Relaxed structures: Pnma Co2Si(101) on Ia-3 Tm2O3(110)

5 cells of Co2Si(101) on 2 of Tm2O3(110), with [11-1] along [1-1-1]; the film is strained by +2.7% and −4.6% in the plane and +1.0% along its normal. The learned potential PET-MAD placed the film on the substrate, for up to three pairs of terminations. DFT then relaxed up to 6 Å on each side of the interface, with the rest of the substrate held and the rest of the film rigid, and the same atoms of each slab alone.

The strained slab of Pnma Co2Si(101) alone (120 Co and 60 Si atoms), relaxed in r2SCAN+rVV10:
180
Lattice="8.9741 0 0 2.9914 16.9217 0 0 0 24" pbc="T T F"
Si 2.067 2.278 6.484
Si 9.846 5.664 6.485
Si 8.648 9.047 6.484
Si 7.453 12.433 6.485
Si 6.254 15.815 6.484
Co 8.943 3.323 6.793
Co 7.747 6.707 6.793
Co 6.55 10.092 6.793
Co 5.353 13.475 6.793
Co 4.156 16.86 6.793
Si 8.246 1.122 7.116
Co 6.415 2.355 7.101
Co 4.165 3.102 7.139
Si 7.05 4.506 7.117
Co 5.219 5.74 7.101
Co 2.97 6.49 7.139
Si 5.854 7.891 7.116
Co 4.021 9.123 7.102
Co 1.773 9.872 7.139
Si 4.656 11.274 7.117
Co 2.825 12.508 7.101
Co 9.551 13.259 7.139
Si 3.46 14.659 7.115
Co 10.603 15.892 7.101
Co 8.353 16.641 7.139
Co 3.21 0.804 7.658
Co 2.014 4.189 7.657
Co 9.791 7.574 7.658
Co 8.595 10.958 7.657
Co 7.397 14.343 7.658
Co 1.069 1.862 8.507
Co 8.847 5.246 8.507
Co 7.65 8.631 8.507
Co 6.453 12.015 8.507
Co 5.256 15.399 8.507
Si 5.046 1.633 8.732
Si 3.85 5.018 8.731
Si 2.653 8.402 8.734
Si 10.43 11.787 8.732
Si 9.234 15.171 8.732
Co 7.922 2.909 8.943
Co 6.726 6.294 8.943
Co 5.529 9.678 8.943
Co 4.332 13.062 8.943
Co 3.136 16.447 8.943
Co 6.874 0.466 8.955
Co 5.678 3.85 8.955
Co 4.482 7.235 8.955
Co 3.285 10.619 8.955
Co 11.063 14.004 8.955
Co 3.242 2.833 9.315
Co 2.046 6.217 9.315
Co 9.823 9.602 9.315
Co 8.627 12.986 9.315
Co 7.43 16.37 9.315
Si 2.266 0.418 9.682
Si 1.07 3.803 9.682
Si 8.847 7.187 9.682
Si 7.651 10.571 9.682
Si 6.454 13.955 9.682
Si 8.545 1.218 10.36
Si 7.348 4.603 10.36
Si 6.152 7.987 10.36
Si 4.955 11.372 10.36
Si 3.759 14.756 10.36
Co 6.386 2.192 10.691
Co 5.19 5.576 10.691
Co 3.993 8.96 10.691
Co 2.796 12.345 10.691
Co 10.574 15.729 10.691
Co 3.955 1.196 11.059
Co 1.68 2.108 11.059
Co 2.759 4.58 11.059
Co 9.457 5.492 11.059
Co 1.562 7.965 11.059
Co 8.261 8.877 11.059
Co 9.339 11.349 11.059
Co 7.064 12.261 11.059
Co 8.143 14.733 11.059
Co 5.868 15.645 11.059
Si 5.787 0.007 11.228
Si 4.591 3.391 11.228
Si 3.394 6.776 11.228
Si 2.198 10.16 11.228
Si 9.975 13.544 11.228
Co 8.519 3.149 11.576
Co 7.323 6.534 11.576
Co 6.126 9.918 11.576
Co 4.929 13.302 11.576
Co 3.733 16.686 11.576
Co 7.598 0.802 12.43
Co 6.402 4.187 12.43
Co 5.205 7.571 12.43
Co 4.009 10.955 12.43
Co 2.812 14.34 12.43
Si 2.549 0.572 12.77
Si 1.353 3.957 12.77
Si 9.13 7.341 12.77
Si 7.934 10.725 12.77
Si 6.737 14.11 12.77
Co 5.443 1.841 12.946
Co 3.176 2.76 12.94
Co 4.247 5.225 12.946
Co 1.98 6.144 12.94
Co 3.05 8.609 12.946
Co 9.757 9.529 12.94
Co 10.828 11.994 12.946
Co 8.56 12.913 12.94
Co 9.631 15.378 12.946
Co 7.364 16.297 12.94
Co 0.755 1.768 13.291
Co 8.532 5.152 13.291
Co 7.336 8.536 13.291
Co 6.139 11.921 13.291
Co 4.943 15.305 13.291
Si 7.551 2.723 13.619
Si 6.355 6.107 13.619
Si 5.158 9.491 13.619
Si 3.962 12.876 13.619
Si 11.739 16.26 13.619
Si 6.061 0.16 14.31
Si 4.864 3.544 14.31
Si 3.668 6.928 14.31
Si 2.471 10.313 14.31
Si 10.248 13.697 14.31
Co 3.875 1.11 14.689
Co 2.679 4.494 14.689
Co 1.482 7.879 14.689
Co 9.26 11.263 14.689
Co 8.063 14.647 14.689
Co 1.434 0.09 15.049
Co 8.184 1.047 15.037
Co 9.211 3.474 15.049
Co 6.988 4.432 15.037
Co 8.015 6.858 15.049
Co 5.791 7.816 15.037
Co 6.818 10.243 15.049
Co 4.595 11.2 15.037
Co 5.622 13.627 15.049
Co 3.398 14.585 15.037
Si 2.078 2.307 15.229
Si 9.855 5.692 15.229
Si 8.659 9.076 15.229
Si 7.462 12.46 15.229
Si 6.265 15.845 15.229
Co 6.057 2.102 15.494
Co 4.861 5.486 15.494
Co 3.664 8.87 15.494
Co 2.468 12.255 15.494
Co 10.245 15.639 15.494
Co 3.904 3.117 16.335
Co 2.707 6.502 16.335
Co 10.485 9.886 16.335
Co 9.288 13.27 16.335
Co 8.092 16.654 16.335
Co 2.953 0.809 16.839
Si 7.835 2.839 16.833
Co 1.757 4.194 16.839
Si 6.638 6.223 16.833
Co 9.534 7.578 16.839
Si 5.442 9.607 16.833
Co 8.338 10.963 16.839
Si 4.245 12.992 16.833
Co 7.141 14.347 16.839
Si 3.049 16.376 16.833
Co 0.678 1.617 16.872
Co 8.455 5.001 16.872
Co 7.259 8.385 16.872
Co 6.062 11.77 16.872
Co 4.866 15.154 16.872
Co 7.149 0.637 17.187
Co 5.953 4.022 17.187
Co 4.756 7.406 17.187
Co 3.559 10.79 17.187
Co 11.337 14.175 17.187
Si 5.047 1.644 17.489
Si 3.85 5.029 17.489
Si 2.653 8.413 17.489
Si 10.431 11.797 17.489
Si 9.234 15.181 17.489

The interface (120 Co, 120 O, 60 Si and 80 Tm atoms), relaxed in r2SCAN+rVV10:
380
Lattice="8.9741 0 0 2.9914 16.9217 0 0 0 43.2" pbc="T T F"
O 5.024 0.738 6.649
O 5.285 7.803 6.62
O 2.033 9.199 6.649
O 11.268 16.264 6.62
Tm 1.668 5.014 6.65
O 3.837 5.029 6.678
Tm 7.651 13.475 6.65
O 9.82 13.489 6.678
O 8.504 5.386 6.826
O 5.513 13.846 6.826
Tm 4.261 2.841 6.856
Tm 7.272 7.145 6.901
Tm 10.244 11.302 6.856
Tm 4.281 15.605 6.901
O 1.955 2.964 6.961
O 6.354 3.212 7.037
O 7.938 11.425 6.961
O 3.363 11.673 7.037
Tm 7.169 1.152 7.073
Tm 4.177 9.613 7.073
Tm 4.294 6.427 8.281
O 8.22 8.384 8.331
Tm 10.277 14.888 8.281
O 5.229 16.845 8.331
O 1.958 6.209 8.429
O 7.941 14.67 8.429
O 8.48 2.21 8.597
Tm 7.494 4.199 8.565
Tm 10.443 8.436 8.634
O 5.489 10.671 8.597
Tm 4.503 12.66 8.565
Tm 7.452 16.897 8.634
O 6.466 6.216 8.696
O 3.474 14.677 8.696
Tm 1.652 2.002 8.932
O 3.959 2.175 8.925
Tm 7.634 10.462 8.932
O 9.941 10.636 8.925
O 6.672 0.063 8.956
O 3.68 8.523 8.956
Tm 7.65 7.247 10.339
Tm 4.659 15.708 10.339
O 6.459 3.179 10.398
O 4.008 5.509 10.373
O 3.468 11.639 10.398
O 9.991 13.97 10.373
O 8.499 5.143 10.474
O 5.508 13.604 10.474
Tm 7.643 1.317 10.555
Tm 1.699 5.575 10.581
Tm 4.652 9.778 10.555
Tm 7.681 14.036 10.581
O 0.826 0.785 10.739
O 2.008 3.395 10.664
O 9.806 7.704 10.716
O 6.809 9.246 10.739
O 7.99 11.856 10.664
O 6.814 16.165 10.716
Tm 4.305 3.314 10.804
Tm 10.288 11.775 10.804
Tm 7.28 4.37 12.229
O 6.694 6.58 12.235
O 3.834 8.456 12.15
Tm 4.289 12.831 12.229
O 3.703 15.041 12.235
O 9.816 16.917 12.15
O 3.703 1.794 12.386
O 9.686 10.254 12.386
Tm 1.496 2.115 12.471
Tm 4.487 6.346 12.471
Tm 7.478 10.576 12.471
Tm 10.47 14.807 12.471
O 8.262 2.437 12.556
O 5.271 10.898 12.556
O 2.28 6.111 12.707
Tm 1.694 8.321 12.714
O 8.262 14.572 12.707
Tm 7.676 16.782 12.714
O 5.141 4.235 12.792
O 11.123 12.696 12.792
Tm 7.676 0.918 14.061
O 2.149 3.448 14.138
O 8.132 5.008 14.147
Tm 4.685 9.379 14.061
O 8.132 11.909 14.138
O 5.141 13.468 14.147
O 0.981 0.831 14.223
O 6.964 9.292 14.223
Tm 4.289 2.893 14.303
Tm 7.28 7.123 14.303
Tm 10.272 11.354 14.303
Tm 4.289 15.584 14.303
O 9.431 7.547 14.383
O 6.439 16.008 14.383
O 5.526 1.061 14.468
Tm 1.298 5.428 14.545
O 5.002 7.221 14.459
O 2.535 9.521 14.468
Tm 7.28 13.889 14.545
O 10.985 15.682 14.459
O 5.271 4.143 15.814
O 2.28 12.604 15.814
O 7.993 2.071 15.899
Tm 1.298 2.255 15.893
O 5.002 10.532 15.899
Tm 7.28 10.716 15.893
O 2.535 6.487 16.05
O 8.518 14.948 16.05
Tm 4.487 0 16.135
Tm 7.478 4.23 16.135
Tm 1.496 8.461 16.135
Tm 4.487 12.691 16.135
O 3.448 1.974 16.22
O 9.431 10.435 16.22
Tm 4.685 6.206 16.377
O 6.964 6.39 16.371
Tm 10.668 14.667 16.377
O 3.972 14.851 16.371
O 9.686 4.318 16.456
O 6.694 12.779 16.456
Tm 4.685 3.033 17.724
Tm 10.668 11.494 17.724
O 0.981 1.24 17.81
O 9.431 7.4 17.802
O 6.964 9.701 17.81
O 6.439 15.861 17.802
O 5.526 0.913 17.887
O 2.535 9.374 17.887
Tm 7.676 1.337 17.967
Tm 1.694 5.568 17.967
O 5.002 7.63 18.047
Tm 4.685 9.798 17.967
Tm 7.676 14.029 17.967
O 10.985 16.091 18.047
O 6.825 3.453 18.123
O 3.833 5.012 18.131
O 3.833 11.914 18.123
O 9.816 13.473 18.131
Tm 7.28 7.543 18.209
Tm 4.289 16.004 18.209
O 3.692 2.339 19.534
O 0.842 4.23 19.515
Tm 10.24 8.6 19.531
O 9.67 10.803 19.543
O 6.817 12.695 19.471
Tm 4.277 0.135 19.553
O 6.657 6.015 19.728
O 3.71 14.49 19.729
Tm 1.486 2.097 19.816
Tm 4.46 6.363 19.787
Tm 7.474 10.564 19.78
Tm 10.479 14.821 19.791
O 2.255 6.662 19.892
O 8.266 15.129 19.891
O 8.241 1.857 20.034
Tm 7.685 4.09 20.046
O 5.261 10.361 20.044
Tm 4.702 12.573 20.03
O 8.1 8.433 20.075
O 5.123 16.906 20.102
Tm 1.696 5.175 21.446
O 2.138 9.26 21.409
Tm 7.715 13.615 21.413
O 5.144 0.755 21.459
Tm 4.342 2.943 21.545
O 5.057 7.731 21.497
O 9.986 13.511 21.491
O 11.142 16.083 21.535
O 3.972 5.126 21.567
Tm 10.278 11.372 21.614
O 6.46 3.344 21.719
Tm 7.194 7.104 21.678
O 7.981 11.492 21.714
Tm 4.298 15.569 21.705
O 2.116 3.035 21.765
O 8.497 5.313 21.847
O 3.49 11.811 21.762
O 5.567 13.749 21.825
Tm 7.294 1.172 21.907
Tm 4.248 9.732 21.894
O 8.123 8.557 22.833
O 2.299 0.072 22.933
O 8.607 2.343 23.103
O 2.021 6.437 23.228
Tm 4.224 6.644 23.165
Tm 10.378 14.808 23.209
Tm 10.201 8.458 23.258
O 8.119 14.593 23.343
Tm 7.375 16.702 23.343
Tm 7.486 4.25 23.433
Tm 7.63 10.436 23.534
O 5.459 10.617 23.525
Tm 4.619 12.673 23.457
Tm 1.642 1.971 23.551
O 4.261 2.175 23.564
O 6.315 6.137 23.596
O 9.862 10.607 23.565
O 3.519 14.501 23.633
O 9.641 16.814 23.715
O 3.391 8.828 23.754
Si 4.62 2.335 25.174
Co 1.882 6.39 25.291
Si 3.334 9.457 25.317
Co 8.444 13.725 25.332
Si 10.655 12.865 25.447
Si 9.565 16.628 25.41
Co 9.806 10.415 25.507
Co 6.086 6.462 25.649
Co 5.354 10.472 25.569
Si 4.003 5.704 25.715
Co 3.704 14.026 25.694
Si 0.848 4.533 25.82
Co 2.899 3.673 25.867
Co 4.408 0.231 25.996
Co 8.369 6.1 25.992
Co 5.938 12.741 26.008
Co 4.839 16.241 26.03
Co 8.584 0.283 26.143
Co 7.515 3.676 26.128
Si 9.314 8.141 26.101
Co 7.488 9.382 26.075
Si 7.879 11.604 26.139
Si 6.595 14.906 26.074
Co 0.579 2.404 26.16
Si 2.5 1.408 26.322
Co 3.002 11.395 26.337
Co 5.247 4.111 26.431
Co 6.345 1.584 26.531
Co 3.897 7.729 26.533
Co 10.437 14.838 26.473
Si 5.79 8.624 27.199
Co 2.014 9.048 27.236
Co 9.659 12.384 27.332
Co 8.389 15.619 27.429
Co 4.211 2.192 27.531
Si 6.97 5.37 27.636
Co 2.92 5.495 27.554
Si 3.369 15.512 27.586
Si 4.662 12.096 27.707
Si 8.175 1.969 27.842
Co 9.908 6.672 27.801
Co 7.613 7.545 27.844
Co 6.482 10.844 27.805
Co 7.494 13.339 27.792
Co 5.217 14.316 27.819
Co 8.86 4.21 27.926
Co 8.829 10.04 27.86
Co 1.043 0.75 28.019
Co 2.063 3.194 27.979
Co 6.26 16.716 27.974
Co 5.194 6.524 28.148
Co 4.146 9.874 28.119
Co 2.847 13.345 28.096
Co 10.519 16.707 28.204
Co 6.426 3.226 28.316
Si 2.012 10.962 28.398
Si 5.424 0.704 28.56
Si 4.268 4.138 28.625
Si 3.026 7.545 28.585
Si 9.66 14.25 28.581
Si 9.314 8.317 29.246
Si 2.755 1.534 29.335
Si 1.526 4.945 29.339
Si 8.118 11.668 29.256
Si 6.899 15.003 29.273
Co 8.366 5.925 29.6
Co 7.176 9.279 29.58
Co 5.965 12.635 29.586
Co 4.736 15.989 29.638
Co 0.56 2.53 29.675
Co 2.451 9.262 29.902
Co 3.555 11.657 29.926
Co 10.251 12.535 29.917
Co 11.306 15.055 29.942
Co 7.109 1.517 29.983
Co 4.852 2.407 29.989
Co 5.924 4.952 29.986
Co 3.653 5.841 29.971
Co 4.718 8.272 29.963
Co 9.022 15.93 29.957
Si 6.563 7.121 30.095
Si 5.373 10.45 30.113
Si 4.153 13.836 30.12
Si 8.944 0.317 30.153
Si 7.745 3.74 30.186
Co 3.909 0.042 30.494
Co 2.722 3.475 30.509
Co 1.518 6.898 30.478
Co 9.287 10.233 30.494
Co 8.109 13.589 30.47
Co 1.791 1.12 31.341
Co 9.568 4.505 31.341
Co 8.372 7.889 31.341
Co 7.175 11.273 31.341
Co 5.979 14.658 31.341
Si 5.716 0.89 31.681
Si 4.519 4.275 31.681
Si 3.323 7.659 31.681
Si 2.126 11.043 31.681
Si 9.904 14.428 31.681
Co 8.61 2.159 31.857
Co 6.343 3.078 31.851
Co 7.413 5.543 31.857
Co 5.146 6.462 31.851
Co 6.217 8.927 31.857
Co 3.949 9.847 31.851
Co 5.02 12.312 31.857
Co 2.753 13.231 31.851
Co 3.824 15.696 31.857
Co 10.53 16.615 31.851
Co 3.921 2.086 32.202
Co 2.725 5.47 32.202
Co 10.502 8.854 32.202
Co 9.306 12.239 32.202
Co 8.109 15.623 32.202
Si 1.744 3.041 32.53
Si 9.521 6.425 32.53
Si 8.325 9.809 32.53
Si 7.128 13.194 32.53
Si 5.932 16.578 32.53
Si 0.253 0.478 33.221
Si 8.03 3.862 33.221
Si 6.834 7.247 33.221
Si 5.637 10.631 33.221
Si 4.441 14.015 33.221
Co 7.042 1.428 33.6
Co 5.845 4.812 33.6
Co 4.649 8.197 33.6
Co 3.452 11.581 33.6
Co 11.23 14.965 33.6
Co 2.377 1.365 33.948
Co 1.18 4.75 33.948
Co 8.958 8.134 33.948
Co 7.761 11.518 33.948
Co 6.564 14.903 33.948
Co 4.6 0.408 33.96
Co 3.404 3.792 33.96
Co 2.207 7.176 33.96
Co 9.985 10.561 33.96
Co 8.788 13.945 33.96
Si 5.244 2.625 34.14
Si 4.047 6.01 34.14
Si 2.851 9.394 34.14
Si 10.628 12.778 34.14
Si 9.432 16.163 34.14
Co 9.224 2.42 34.405
Co 8.027 5.804 34.405
Co 6.831 9.188 34.405
Co 5.634 12.572 34.405
Co 4.438 15.957 34.405
Co 8.267 0.051 35.246
Co 7.07 3.435 35.246
Co 5.874 6.819 35.246
Co 4.677 10.204 35.246
Co 3.481 13.588 35.246
Si 2.027 3.157 35.744
Si 9.805 6.541 35.744
Si 8.608 9.926 35.744
Si 7.412 13.31 35.744
Si 6.215 16.694 35.744
Co 6.12 1.127 35.75
Co 3.844 1.935 35.783
Co 4.923 4.512 35.75
Co 2.648 5.319 35.783
Co 3.726 7.896 35.75
Co 10.425 8.703 35.783
Co 2.53 11.28 35.75
Co 9.229 12.088 35.783
Co 10.307 14.665 35.75
Co 8.032 15.472 35.783
Co 1.341 0.956 36.098
Co 9.119 4.34 36.098
Co 7.922 7.724 36.098
Co 6.726 11.108 36.098
Co 5.529 14.493 36.098
Si 8.213 1.962 36.4
Si 7.016 5.347 36.4
Si 5.82 8.731 36.4
Si 4.623 12.115 36.4
Si 3.427 15.5 36.4
